Relaxed structures from a DFT study of C on S's site in free-standing monolayer 1T-ZrS2

They can include metastable forms and reference structures, such as a clean host or a free molecule. Learned potentials proposed many of the starting structures, and made any amorphous part.

A slab (CS127Zr64, charge +1, net moment 1 μB), relaxed in r2SCAN+rVV10:
192
Lattice="29.4268 0 0 -14.7134 25.4843 0 0 0 19" pbc="T T F"
S 1.964 0.881 7.929
S -0.093 4.444 7.925
S 3.603 4.204 7.985
S 25.641 4.335 8.05
S 5.56 1.035 8.071
S 9.206 1.054 8.128
S 12.883 1.066 8.148
S 7.316 4.223 8.105
S 11.017 4.24 8.146
S 5.477 7.41 8.105
S 9.172 7.419 8.141
S -1.901 7.513 8.088
S 1.839 7.484 8.068
S 23.846 7.485 8.132
S 3.677 10.632 8.127
S 7.341 10.607 8.147
S -3.711 10.659 8.135
S -0.004 10.656 8.117
S -1.839 13.826 8.137
S 1.848 13.821 8.137
S 5.526 13.81 8.148
S -3.671 16.994 8.143
S 0.015 17.003 8.14
S 3.698 17.002 8.145
S -9.178 20.127 8.138
S 16.566 20.095 8.136
S -5.5 20.164 8.138
S -1.821 20.182 8.14
S 1.863 20.189 8.141
S 5.548 20.19 8.148
S 14.736 23.224 8.055
S -10.997 23.267 8.092
S -7.328 23.339 8.119
S -3.66 23.36 8.137
S 0.021 23.372 8.145
S 3.706 23.379 8.148
S 7.4 23.386 8.149
S 16.569 1.074 8.159
S 20.259 1.087 8.156
S 24.015 1.065 8.207
S 27.851 1.212 8.247
S 14.707 4.25 8.169
S 18.392 4.259 8.177
S 22.063 4.272 8.173
S 12.857 7.426 8.172
S 16.535 7.434 8.184
S 20.207 7.447 8.181
S 11.02 10.607 8.172
S 14.696 10.609 8.188
S 18.369 10.616 8.187
S 22.037 10.636 8.163
S -5.532 13.814 8.153
S 9.195 13.797 8.169
S 12.866 13.789 8.185
S 16.539 13.785 8.187
S 20.214 13.795 8.171
S -7.356 16.973 8.154
S 7.375 16.998 8.159
S 11.045 16.983 8.178
S 14.713 16.963 8.182
S 18.391 16.953 8.165
S 9.231 20.186 8.156
S 12.893 20.157 8.175
S 11.092 23.449 8.208
Zr 1.689 3.099 9.205
C -0.461 1.858 9.492
Zr 5.456 3.153 9.511
Zr -1.944 3.489 9.484
Zr 3.62 6.334 9.509
Zr 7.313 6.346 9.541
Zr -3.747 6.504 9.537
Zr -0.001 6.45 9.464
Zr -1.845 9.616 9.546
Zr -12.794 22.173 9.542
Zr -9.147 22.264 9.55
Zr -14.503 25.242 9.491
Zr -10.968 25.443 9.469
Zr 11.042 0 9.58
Zr 14.719 0.005 9.59
Zr 18.398 0.007 9.596
Zr 22.077 0.03 9.566
Zr 9.17 3.179 9.567
Zr 12.861 3.183 9.596
Zr 16.544 3.19 9.61
Zr 20.222 3.207 9.618
Zr 23.895 3.229 9.609
Zr 11.007 6.359 9.592
Zr 14.691 6.367 9.62
Zr 18.367 6.381 9.623
Zr 22.036 6.399 9.623
Zr 5.499 9.538 9.567
Zr 9.172 9.538 9.592
Zr 12.851 9.543 9.622
Zr -5.549 9.617 9.595
Zr 1.835 9.585 9.559
Zr 16.531 9.554 9.631
Zr 20.207 9.569 9.627
Zr 3.681 12.749 9.579
Zr 7.348 12.732 9.596
Zr 11.02 12.724 9.62
Zr 14.7 12.726 9.633
Zr 18.38 12.736 9.63
Zr -7.366 12.759 9.608
Zr -3.677 12.773 9.581
Zr 0.005 12.774 9.572
Zr -9.186 15.91 9.609
Zr -5.507 15.934 9.591
Zr -1.828 15.945 9.582
Zr 1.852 15.943 9.58
Zr 5.524 15.93 9.59
Zr 9.195 15.919 9.61
Zr 12.87 15.9 9.625
Zr 16.552 15.901 9.626
Zr -10.999 19.057 9.599
Zr -7.33 19.098 9.585
Zr -3.658 19.115 9.582
Zr 0.018 19.124 9.578
Zr 3.694 19.125 9.583
Zr 7.366 19.115 9.597
Zr 11.05 19.095 9.618
Zr 14.72 19.07 9.626
Zr -5.488 22.287 9.572
Zr -1.82 22.303 9.58
Zr 1.857 22.307 9.583
Zr 5.541 22.312 9.585
Zr 9.226 22.289 9.566
Zr 12.905 22.265 9.613
Zr -7.334 25.467 9.562
Zr 11.028 25.48 9.762
S 3.482 2.126 10.826
S 1.742 5.138 10.824
S 5.434 5.262 10.95
S 7.284 2.121 10.976
S 11.004 2.121 11.019
S 14.703 2.122 11.038
S 18.397 2.126 11.045
S 22.091 2.137 11.036
S 25.839 2.235 11.006
S 9.14 5.291 11.006
S 12.841 5.299 11.042
S -1.841 5.428 10.989
S 23.92 5.359 11.026
S 3.638 8.433 10.975
S -3.685 8.544 11.014
S -0.012 8.515 10.972
S 7.313 8.455 11.006
S 10.998 8.473 11.042
S -5.514 11.708 11.042
S -1.838 11.707 11.014
S 1.836 11.687 11.012
S 5.5 11.655 11.018
S 9.17 11.657 11.042
S -7.343 14.873 11.048
S -3.664 14.884 11.029
S 0.013 14.882 11.021
S 3.684 14.872 11.023
S 7.35 14.858 11.038
S -9.17 18.039 11.044
S -5.494 18.054 11.03
S -1.818 18.064 11.024
S 1.859 18.066 11.021
S 5.533 18.065 11.03
S 9.2 18.055 11.045
S -10.995 21.205 11.019
S -7.332 21.225 11.017
S -3.658 21.24 11.021
S 0.023 21.247 11.021
S 11.056 21.247 11.038
S 14.762 21.221 11.03
S 3.707 21.254 11.021
S 7.395 21.264 11.022
S -12.772 24.362 10.995
S -9.184 24.402 10.976
S -5.513 24.417 11.013
S -1.831 24.425 11.024
S 1.859 24.43 11.029
S 5.56 24.442 11.022
S 13.015 24.445 11.01
S 16.538 5.306 11.058
S 20.225 5.32 11.062
S 14.689 8.484 11.064
S 18.378 8.496 11.069
S 22.067 8.521 11.053
S 12.853 11.664 11.065
S 16.541 11.673 11.073
S 20.23 11.69 11.062
S 11.024 14.854 11.059
S 14.708 14.853 11.07
S 18.399 14.86 11.063
S 12.879 18.04 11.064
S 16.573 18.034 11.055
S 9.225 24.439 11.075

A slab (CS71Zr36), relaxed in rev-vdW-DF2:
108
Lattice="21.9866 0 0 -10.9933 19.041 0 0 0 19" pbc="T T F"
S 1.975 0.841 7.913
S -0.116 4.463 7.912
S 5.552 1.013 8.049
S 3.566 4.174 7.956
S 1.822 7.476 8.047
S 9.184 1.045 8.117
S 12.862 1.073 8.137
S 7.307 4.206 8.059
S 10.989 4.223 8.126
S 18.224 4.305 8.074
S 5.464 7.398 8.058
S 9.149 7.398 8.1
S 12.812 7.405 8.148
S 16.439 7.439 8.131
S -1.902 7.484 8.095
S -3.686 10.6 8.136
S 0.007 10.613 8.122
S 3.666 10.605 8.116
S 7.32 10.579 8.126
S 10.987 10.567 8.149
S 14.641 10.569 8.146
S -5.488 13.723 8.137
S 12.829 13.691 8.133
S -1.813 13.763 8.133
S 1.856 13.775 8.137
S 5.528 13.776 8.137
S -7.296 16.825 8.097
S 11.008 16.802 8.075
S -3.631 16.913 8.123
S 0.032 16.934 8.138
S 3.708 16.95 8.143
S 16.608 1.061 8.205
S 14.651 4.249 8.16
S 9.173 13.737 8.161
S 7.391 17.026 8.205
S 20.412 1.206 8.267
Zr 1.538 3.005 9.259
Zr 5.389 3.151 9.441
Zr 3.592 6.266 9.44
Zr -1.903 3.448 9.536
Zr 7.27 6.313 9.499
Zr 0.006 6.397 9.476
Zr -10.791 18.844 9.536
Zr -7.284 19.021 9.477
Zr 7.339 0.004 9.584
Zr 11.004 0.01 9.586
Zr 14.687 0.034 9.577
C -0.393 1.888 9.554
Zr 9.125 3.166 9.555
Zr 12.82 3.183 9.601
Zr 16.498 3.209 9.619
Zr 10.954 6.333 9.569
Zr 14.625 6.353 9.623
Zr -3.72 6.459 9.561
Zr 1.841 9.528 9.582
Zr 5.473 9.494 9.555
Zr 9.129 9.493 9.57
Zr 12.798 9.505 9.614
Zr -5.513 9.552 9.604
Zr -1.818 9.563 9.564
Zr -7.31 12.664 9.606
Zr -3.641 12.708 9.585
Zr 0.023 12.716 9.586
Zr 3.679 12.699 9.586
Zr 7.335 12.686 9.601
Zr 10.981 12.663 9.624
Zr -9.093 15.764 9.563
Zr -5.453 15.859 9.566
Zr -1.802 15.877 9.587
Zr 1.87 15.889 9.598
Zr 5.541 15.875 9.577
Zr 9.196 15.859 9.62
Zr 18.362 0.024 9.786
S 3.484 2.127 10.83
S 1.752 5.127 10.829
S 5.418 5.244 10.917
S 7.249 2.141 10.968
S 10.966 2.127 11.027
S 9.102 5.284 10.994
S -1.817 5.409 11.035
S 3.646 8.381 10.967
S 7.294 8.414 10.994
S 10.958 8.442 11.039
S -3.664 8.502 11.047
S 0.002 8.486 11.001
S 5.493 11.606 11.027
S -1.814 11.659 11.04
S 1.854 11.65 11.036
S -7.294 14.789 11.048
S -3.636 14.813 11.041
S 0.03 14.827 11.042
S 3.705 14.83 11.036
S -9.05 17.936 11.037
S -5.475 17.973 11.003
S -1.809 17.994 11.037
S 1.871 18.008 11.036
S 14.658 2.13 11.05
S 18.382 2.227 11.063
S 12.791 5.295 11.052
S 16.491 5.336 11.053
S 14.648 8.475 11.062
S -5.48 11.645 11.063
S 9.149 11.603 11.053
S 12.832 11.621 11.063
S 7.341 14.803 11.051
S 11.034 14.787 11.055
S 5.525 18 11.088
S 9.287 17.979 11.064

A slab (CS127Zr64), relaxed in r2SCAN+rVV10:
192
Lattice="29.4268 0 0 -14.7134 25.4843 0 0 0 19" pbc="T T F"
S 1.976 0.836 7.921
S -0.127 4.479 7.921
S 3.58 4.191 7.952
S 7.325 4.214 8.049
S 5.473 7.422 8.049
S 5.563 1.005 8.053
S 9.206 1.035 8.117
S 12.885 1.055 8.138
S 11.02 4.229 8.11
S 14.712 4.246 8.148
S 25.658 4.328 8.089
S 9.176 7.421 8.085
S 12.862 7.425 8.135
S -1.915 7.523 8.11
S 1.813 7.501 8.053
S 3.66 10.64 8.117
S 7.333 10.615 8.11
S 11.022 10.612 8.135
S -0.014 10.661 8.138
S 5.517 13.816 8.138
S 9.194 13.803 8.148
S 5.547 20.192 8.147
S -10.996 23.25 8.11
S 14.738 23.243 8.09
S -7.327 23.327 8.138
S 3.707 23.378 8.147
S 7.404 23.388 8.144
S 16.571 1.071 8.152
S 20.265 1.087 8.152
S 24.025 1.074 8.199
S 18.394 4.26 8.17
S 22.064 4.279 8.177
S 16.542 7.435 8.171
S 20.213 7.45 8.187
S 23.855 7.486 8.156
S 14.703 10.612 8.17
S 18.375 10.62 8.192
S 22.042 10.64 8.187
S -3.713 10.664 8.166
S -5.53 13.817 8.188
S -1.843 13.83 8.169
S 1.839 13.826 8.151
S 12.87 13.794 8.171
S 16.545 13.789 8.192
S 20.22 13.797 8.194
S -7.35 16.972 8.187
S -3.669 16.995 8.181
S 0.011 17.004 8.167
S 3.693 17.004 8.152
S 7.374 17.001 8.152
S 11.046 16.985 8.17
S 14.72 16.965 8.187
S 18.396 16.955 8.186
S -9.174 20.123 8.165
S 16.571 20.102 8.155
S -5.497 20.159 8.169
S -1.821 20.178 8.167
S 1.86 20.187 8.154
S 9.234 20.192 8.152
S 12.898 20.154 8.177
S -3.659 23.35 8.151
S 0.02 23.366 8.152
S 11.103 23.455 8.199
S 27.871 1.225 8.269
Zr 1.539 3.013 9.234
Zr 5.404 3.16 9.427
Zr 3.6 6.286 9.426
Zr 9.149 3.174 9.534
Zr -1.9 3.452 9.544
Zr 7.297 6.336 9.471
Zr 0 6.424 9.476
Zr 10.997 6.353 9.542
Zr 5.484 9.522 9.534
Zr 9.161 9.533 9.542
Zr -14.513 25.299 9.545
Zr -10.989 25.457 9.476
Zr 11.036 0.002 9.578
Zr 14.722 0.007 9.588
Zr 18.411 0.011 9.59
Zr 22.107 0.036 9.568
C -0.392 1.897 9.569
Zr 12.854 3.182 9.569
Zr 16.549 3.189 9.599
Zr 20.238 3.203 9.61
Zr 23.924 3.227 9.609
Zr 14.687 6.363 9.592
Zr 18.37 6.376 9.617
Zr 22.045 6.391 9.633
Zr -3.733 6.485 9.562
Zr 12.845 9.54 9.586
Zr 16.53 9.55 9.623
Zr -5.542 9.608 9.623
Zr -1.838 9.605 9.576
Zr 1.837 9.566 9.573
Zr 20.21 9.564 9.637
Zr 3.68 12.742 9.578
Zr 7.343 12.727 9.569
Zr 11.015 12.724 9.592
Zr 14.696 12.725 9.622
Zr 18.378 12.735 9.641
Zr -7.366 12.756 9.637
Zr -3.675 12.768 9.615
Zr 0.007 12.765 9.597
Zr -9.188 15.914 9.634
Zr -5.505 15.935 9.631
Zr -1.824 15.944 9.618
Zr 1.856 15.942 9.599
Zr 5.528 15.932 9.587
Zr 9.197 15.923 9.599
Zr 12.867 15.907 9.616
Zr 16.548 15.906 9.638
Zr -11.003 19.067 9.62
Zr -7.332 19.104 9.615
Zr -3.656 19.118 9.618
Zr 0.023 19.126 9.604
Zr 3.703 19.129 9.589
Zr 7.376 19.125 9.59
Zr 11.054 19.112 9.61
Zr 14.718 19.082 9.633
Zr -12.803 22.195 9.563
Zr -9.155 22.275 9.575
Zr -5.494 22.293 9.596
Zr -1.818 22.307 9.599
Zr 1.865 22.312 9.589
Zr 5.554 22.32 9.583
Zr 9.245 22.313 9.568
Zr 12.918 22.292 9.609
Zr -7.35 25.478 9.573
Zr 25.8 0.03 9.752
S 3.49 2.131 10.804
S 1.751 5.142 10.804
S 7.273 2.143 10.94
S 5.434 5.261 10.885
S 3.653 8.413 10.94
S 11 2.133 10.997
S 14.699 2.13 11.024
S 18.395 2.129 11.037
S 22.086 2.136 11.034
S 25.805 2.224 11.043
S 9.131 5.298 10.954
S 12.831 5.303 11.007
S 16.528 5.308 11.044
S -1.83 5.43 11.024
S 23.914 5.356 11.043
S 7.315 8.444 10.954
S -3.688 8.539 11.042
S -0.006 8.519 10.989
S 10.99 8.469 10.996
S 14.677 8.481 11.04
S 5.508 11.646 10.997
S 9.169 11.646 11.007
S -1.835 11.708 11.044
S 1.847 11.687 11.022
S 12.844 11.656 11.04
S 11.022 14.846 11.044
S 0.021 14.882 11.047
S 3.695 14.87 11.028
S 7.355 14.85 11.024
S 1.87 18.069 11.038
S 5.542 18.065 11.028
S 9.202 18.051 11.037
S -11.001 21.206 11.041
S -7.331 21.226 11.043
S -3.654 21.247 11.047
S 11.053 21.245 11.034
S 14.756 21.218 11.043
S 0.031 21.255 11.038
S 3.716 21.258 11.024
S 7.4 21.266 11.017
S -12.765 24.371 11.025
S -9.177 24.405 10.988
S -5.508 24.426 11.021
S -1.827 24.435 11.028
S 1.864 24.437 11.028
S 5.564 24.446 11.017
S 12.989 24.421 11.043
S 20.218 5.317 11.063
S 18.368 8.493 11.068
S 22.059 8.517 11.069
S -5.517 11.705 11.071
S 16.53 11.668 11.07
S 20.222 11.685 11.079
S 14.7 14.847 11.067
S -7.348 14.872 11.079
S -3.661 14.884 11.065
S 18.392 14.856 11.078
S -9.174 18.039 11.07
S 12.875 18.036 11.063
S 16.567 18.031 11.068
S -5.494 18.057 11.065
S -1.81 18.068 11.055
S 9.236 24.446 11.057

A slab (CS71Zr36, charge -1, net moment 1 μB), relaxed in rev-vdW-DF2:
108
Lattice="21.9866 0 0 -10.9933 19.041 0 0 0 19" pbc="T T F"
S 1.875 1.031 7.989
S 20.112 1.032 7.991
S 3.682 4.242 8.028
S 18.305 4.241 8.031
S 0 4.284 7.987
S 10.993 16.901 8.033
S 5.51 1.045 8.066
S 16.476 1.045 8.068
S 9.165 1.054 8.098
S 12.821 1.054 8.1
S 7.343 4.235 8.076
S 10.994 4.229 8.096
S 14.644 4.234 8.078
S -1.831 7.424 8.067
S 1.829 7.424 8.066
S 5.506 7.416 8.077
S 9.163 7.407 8.089
S 12.823 7.407 8.09
S 16.481 7.416 8.079
S -3.665 10.584 8.101
S 0 10.586 8.102
S 3.664 10.585 8.1
S 7.327 10.58 8.099
S 10.993 10.576 8.092
S 14.66 10.58 8.101
S -5.493 13.749 8.103
S 9.156 13.738 8.081
S 12.831 13.738 8.081
S -1.832 13.752 8.11
S 1.832 13.752 8.11
S 5.492 13.75 8.102
S -7.312 16.918 8.07
S -3.659 16.921 8.103
S 0 16.924 8.11
S 3.659 16.922 8.104
S 7.312 16.919 8.07
Zr 3.643 0.011 9.514
Zr 18.342 0.011 9.517
Zr 0.001 0.129 9.512
Zr -1.725 3.113 9.514
Zr 1.722 3.113 9.511
Zr 5.45 3.175 9.483
Zr 9.148 3.172 9.547
Zr 12.836 3.172 9.549
Zr 16.532 3.177 9.486
Zr 0.001 6.325 9.51
Zr 3.648 6.308 9.486
Zr 7.318 6.34 9.53
Zr 10.993 6.343 9.541
Zr 14.668 6.341 9.532
Zr 18.341 6.309 9.487
Zr 9.158 9.522 9.544
Zr 12.828 9.523 9.544
Zr 10.993 12.707 9.534
Zr 9.186 15.906 9.49
Zr 12.799 15.904 9.49
Zr 7.319 0.007 9.552
Zr 10.993 0.004 9.559
Zr 14.667 0.007 9.554
Zr -5.491 9.512 9.552
Zr -1.833 9.509 9.554
Zr 1.834 9.509 9.553
Zr 5.491 9.512 9.551
Zr -7.334 12.705 9.554
Zr -3.669 12.692 9.561
Zr 0 12.69 9.561
Zr 3.668 12.692 9.561
Zr 7.334 12.706 9.552
Zr -5.508 15.873 9.556
Zr -1.837 15.87 9.562
Zr 1.836 15.87 9.562
Zr 5.507 15.872 9.555
C 0 2.115 10.33
S 3.642 2.116 10.955
S 7.308 2.128 10.978
S 10.993 2.122 11.002
S 14.678 2.128 10.981
S 18.345 2.115 10.958
S -1.818 5.269 10.957
S 1.819 5.268 10.956
S 5.478 5.279 10.964
S 9.155 5.293 10.994
S 12.831 5.293 10.995
S 16.507 5.279 10.967
S -3.664 8.438 10.982
S 3.664 8.438 10.98
S 0 8.451 10.987
S 7.329 8.454 10.996
S 10.993 8.461 10.996
S 14.657 8.455 10.997
S -5.501 11.633 11.006
S -1.834 11.631 11.01
S 1.834 11.631 11.01
S 5.501 11.633 11.005
S 9.168 11.639 10.997
S 12.818 11.638 10.998
S -7.349 14.822 10.984
S -3.669 14.811 11.011
S 0 14.81 11.013
S 3.669 14.811 11.011
S 7.349 14.821 10.983
S 10.993 14.83 10.97
S -9.171 18.006 10.959
S -5.506 17.99 10.988
S -1.836 17.988 11.009
S 1.835 17.988 11.009
S 5.506 17.989 10.99
S 9.171 18.004 10.959

A slab (CS127Zr64, charge -1, net moment 1 μB), relaxed in r2SCAN+rVV10:
192
Lattice="29.4268 0 0 -14.7134 25.4843 0 0 0 19" pbc="T T F"
S 1.878 1.038 7.984
S 27.549 1.04 7.986
S 0 4.292 7.986
S 3.699 4.26 8.034
S 25.728 4.259 8.038
S 14.713 23.337 8.035
S 5.536 1.054 8.065
S 9.205 1.06 8.108
S 12.877 1.059 8.122
S 16.55 1.059 8.122
S 20.222 1.06 8.109
S 23.891 1.054 8.067
S 11.039 4.247 8.113
S 14.713 4.246 8.117
S 18.388 4.246 8.113
S 7.373 4.252 8.085
S 22.054 4.252 8.087
S 5.529 7.444 8.086
S 9.201 7.436 8.106
S 12.875 7.433 8.114
S 16.552 7.433 8.114
S 20.226 7.436 8.106
S 23.898 7.444 8.088
S -1.842 7.451 8.068
S 1.84 7.452 8.068
S -3.681 10.626 8.109
S 0 10.628 8.107
S 3.681 10.627 8.109
S 7.357 10.622 8.114
S 11.035 10.62 8.115
S 14.713 10.619 8.116
S 18.391 10.62 8.115
S 22.069 10.622 8.114
S -5.517 13.808 8.123
S -1.84 13.81 8.125
S 1.84 13.81 8.125
S 5.517 13.808 8.123
S 9.195 13.805 8.118
S 12.874 13.803 8.114
S 16.553 13.803 8.114
S 20.232 13.805 8.118
S -7.353 16.989 8.123
S -3.676 16.991 8.133
S 0 16.991 8.136
S 3.676 16.991 8.133
S 7.353 16.989 8.123
S 11.032 16.987 8.113
S 14.713 16.985 8.105
S 18.395 16.987 8.113
S -9.19 20.168 8.108
S -5.513 20.171 8.125
S -1.837 20.174 8.136
S 1.837 20.174 8.136
S 5.513 20.172 8.125
S 9.189 20.169 8.107
S 12.87 20.16 8.085
S 16.557 20.16 8.086
S -11.019 23.349 8.065
S 11.019 23.35 8.066
S -7.348 23.355 8.105
S -3.673 23.359 8.122
S 0 23.358 8.133
S 3.673 23.358 8.127
S 7.348 23.356 8.106
Zr 3.654 0.013 9.485
Zr 7.342 0.008 9.542
Zr 22.085 0.008 9.544
Zr 25.771 0.014 9.489
Zr 0.001 0.125 9.5
Zr -1.733 3.123 9.503
Zr 1.73 3.122 9.5
Zr 5.469 3.188 9.48
Zr 9.175 3.183 9.548
Zr 20.25 3.183 9.55
Zr 23.953 3.189 9.483
Zr 0.001 6.343 9.49
Zr 3.659 6.329 9.482
Zr 25.769 6.33 9.483
Zr 7.341 6.362 9.531
Zr 18.399 6.366 9.549
Zr 22.085 6.363 9.533
Zr -1.838 9.539 9.544
Zr 1.838 9.539 9.544
Zr 5.505 9.541 9.55
Zr 12.874 15.937 9.55
Zr 16.552 15.937 9.55
Zr -11.043 19.132 9.549
Zr 11.043 19.133 9.547
Zr 14.713 19.132 9.53
Zr -9.21 22.309 9.542
Zr 9.209 22.308 9.542
Zr 12.9 22.339 9.481
Zr 16.526 22.337 9.482
Zr 11.028 0.002 9.559
Zr 14.713 0.002 9.569
Zr 18.399 0.004 9.563
Zr 12.869 3.186 9.557
Zr 16.558 3.186 9.557
Zr 11.028 6.368 9.552
Zr 14.713 6.369 9.554
Zr -5.505 9.541 9.55
Zr 9.189 9.552 9.551
Zr 12.872 9.555 9.555
Zr 16.555 9.555 9.555
Zr 20.238 9.552 9.551
Zr -7.354 12.737 9.559
Zr -3.677 12.734 9.561
Zr 0 12.731 9.559
Zr 3.677 12.734 9.561
Zr 7.354 12.737 9.559
Zr 11.033 12.743 9.555
Zr 14.713 12.746 9.554
Zr 18.393 12.743 9.555
Zr -9.199 15.933 9.558
Zr -5.519 15.927 9.57
Zr -1.839 15.924 9.575
Zr 1.839 15.924 9.575
Zr 5.519 15.927 9.57
Zr 9.199 15.933 9.558
Zr -7.363 19.118 9.562
Zr -3.682 19.115 9.575
Zr 0 19.113 9.58
Zr 3.682 19.115 9.575
Zr 7.363 19.118 9.561
Zr -5.527 22.304 9.558
Zr -1.842 22.301 9.575
Zr 1.842 22.301 9.575
Zr 5.527 22.304 9.558
C 0 2.123 10.321
S 3.653 2.119 10.93
S 25.774 2.118 10.932
S -1.822 5.287 10.933
S 1.822 5.287 10.932
S -12.883 24.449 10.931
S 12.883 24.447 10.931
S 7.334 2.132 10.963
S 11.029 2.126 10.995
S 14.713 2.129 11.001
S 18.397 2.129 10.995
S 22.092 2.132 10.966
S 5.498 5.297 10.951
S 9.186 5.311 10.985
S 12.872 5.312 10.995
S 16.555 5.312 10.995
S 20.24 5.311 10.986
S 23.928 5.298 10.953
S -3.674 8.471 10.966
S 0 8.477 10.963
S 3.674 8.47 10.965
S 7.353 8.485 10.985
S 11.033 8.493 10.993
S 14.713 8.495 10.995
S 18.394 8.493 10.993
S 22.074 8.486 10.986
S -5.518 11.673 10.996
S -1.839 11.671 10.994
S 1.839 11.671 10.994
S 5.518 11.673 10.996
S 9.197 11.677 10.996
S 12.875 11.681 10.996
S 16.552 11.681 10.996
S 20.23 11.677 10.996
S -7.361 14.864 11.002
S -3.681 14.861 11.009
S 0 14.859 11.009
S 3.681 14.861 11.009
S 7.361 14.864 11.002
S 11.039 14.867 10.996
S 14.713 14.869 10.992
S 18.388 14.867 10.996
S -9.203 18.055 10.996
S -5.523 18.052 11.009
S -1.841 18.05 11.016
S 1.841 18.05 11.016
S 5.523 18.052 11.009
S 9.203 18.055 10.995
S 12.88 18.06 10.984
S 16.546 18.06 10.984
S -7.365 21.242 10.994
S -3.684 21.24 11.008
S 0 21.239 11.016
S 3.684 21.24 11.01
S 7.365 21.242 10.993
S -11.054 21.253 10.964
S 11.054 21.253 10.963
S 14.713 21.26 10.95
S -9.211 24.431 10.96
S -5.526 24.427 10.993
S -1.842 24.427 11.008
S 1.842 24.427 11.008
S 5.525 24.427 10.994
S 9.211 24.431 10.962

A slab (CS71Zr36, charge -2), relaxed in rev-vdW-DF2:
108
Lattice="21.9866 0 0 -10.9933 19.041 0 0 0 19" pbc="T T F"
S 1.895 1.022 7.984
S 5.52 1.038 8.05
S 20.092 1.022 7.984
S 3.674 4.236 8.001
S 7.343 4.226 8.036
S 14.645 4.225 8.035
S 18.314 4.236 8
S 0.001 4.303 7.983
S -1.825 7.435 8.048
S 1.827 7.436 8.05
S 5.498 7.419 8.035
S 9.162 7.405 8.028
S 12.826 7.405 8.027
S 16.489 7.419 8.033
S 10.993 10.578 8.027
S 14.669 10.585 8.049
S 9.149 13.744 8.035
S 12.837 13.744 8.034
S -7.299 16.916 8.049
S 10.993 16.915 8.001
S 9.167 1.042 8.081
S 12.821 1.042 8.082
S 16.467 1.036 8.051
S 10.994 4.219 8.052
S -3.652 10.591 8.078
S 0.001 10.593 8.098
S 3.654 10.592 8.081
S 7.318 10.585 8.052
S -5.48 13.756 8.079
S -1.826 13.756 8.107
S 1.828 13.756 8.109
S 5.48 13.756 8.082
S -3.652 16.919 8.098
S 0.001 16.919 8.109
S 3.653 16.919 8.1
S 7.299 16.916 8.052
Zr 3.623 0.024 9.502
Zr 7.31 0.01 9.549
Zr 18.365 0.024 9.504
Zr 0 0.196 9.546
Zr -1.663 3.076 9.545
Zr 1.663 3.076 9.546
Zr 5.428 3.175 9.452
Zr 9.143 3.17 9.511
Zr 12.845 3.17 9.511
Zr 16.559 3.175 9.451
Zr -3.631 6.287 9.45
Zr 0.001 6.299 9.501
Zr 3.633 6.287 9.452
Zr 7.312 6.337 9.473
Zr 10.994 6.341 9.479
Zr 14.676 6.337 9.472
Zr -5.484 9.507 9.508
Zr -1.831 9.499 9.547
Zr 1.832 9.499 9.55
Zr 5.485 9.507 9.511
Zr 9.156 9.524 9.479
Zr 12.832 9.524 9.477
Zr -7.334 12.712 9.509
Zr -3.669 12.691 9.549
Zr 7.336 12.712 9.512
Zr 10.994 12.715 9.472
Zr -9.196 15.926 9.451
Zr -5.514 15.88 9.548
Zr 9.198 15.926 9.452
Zr 10.994 0.007 9.552
Zr 14.678 0.01 9.552
Zr 0 12.686 9.565
Zr 3.67 12.691 9.552
Zr -1.838 15.872 9.565
Zr 1.84 15.872 9.567
Zr 5.516 15.879 9.551
C 0 2.116 10.353
S -1.829 5.292 10.949
S 1.83 5.292 10.95
S 5.489 5.285 10.927
S 9.158 5.304 10.943
S 12.83 5.304 10.942
S 16.499 5.285 10.926
S 7.34 8.453 10.943
S 10.994 8.463 10.931
S 14.648 8.453 10.941
S 9.176 11.632 10.942
S 12.813 11.632 10.941
S 10.994 14.819 10.927
S -9.157 17.984 10.95
S 3.667 2.112 10.95
S 7.315 2.14 10.956
S 10.994 2.135 10.976
S 14.672 2.14 10.957
S 18.321 2.113 10.951
S -3.678 8.439 10.954
S 3.679 8.439 10.957
S 0 8.459 10.982
S -5.512 11.627 10.973
S -1.84 11.631 11.004
S 1.84 11.632 11.006
S 5.513 11.627 10.976
S -7.356 14.809 10.955
S -3.672 14.805 11.005
S 0 14.809 11.017
S 3.673 14.806 11.007
S 7.357 14.81 10.957
S -5.499 17.985 10.982
S -1.833 17.992 11.006
S 1.833 17.992 11.007
S 5.5 17.985 10.985
S 9.158 17.984 10.951
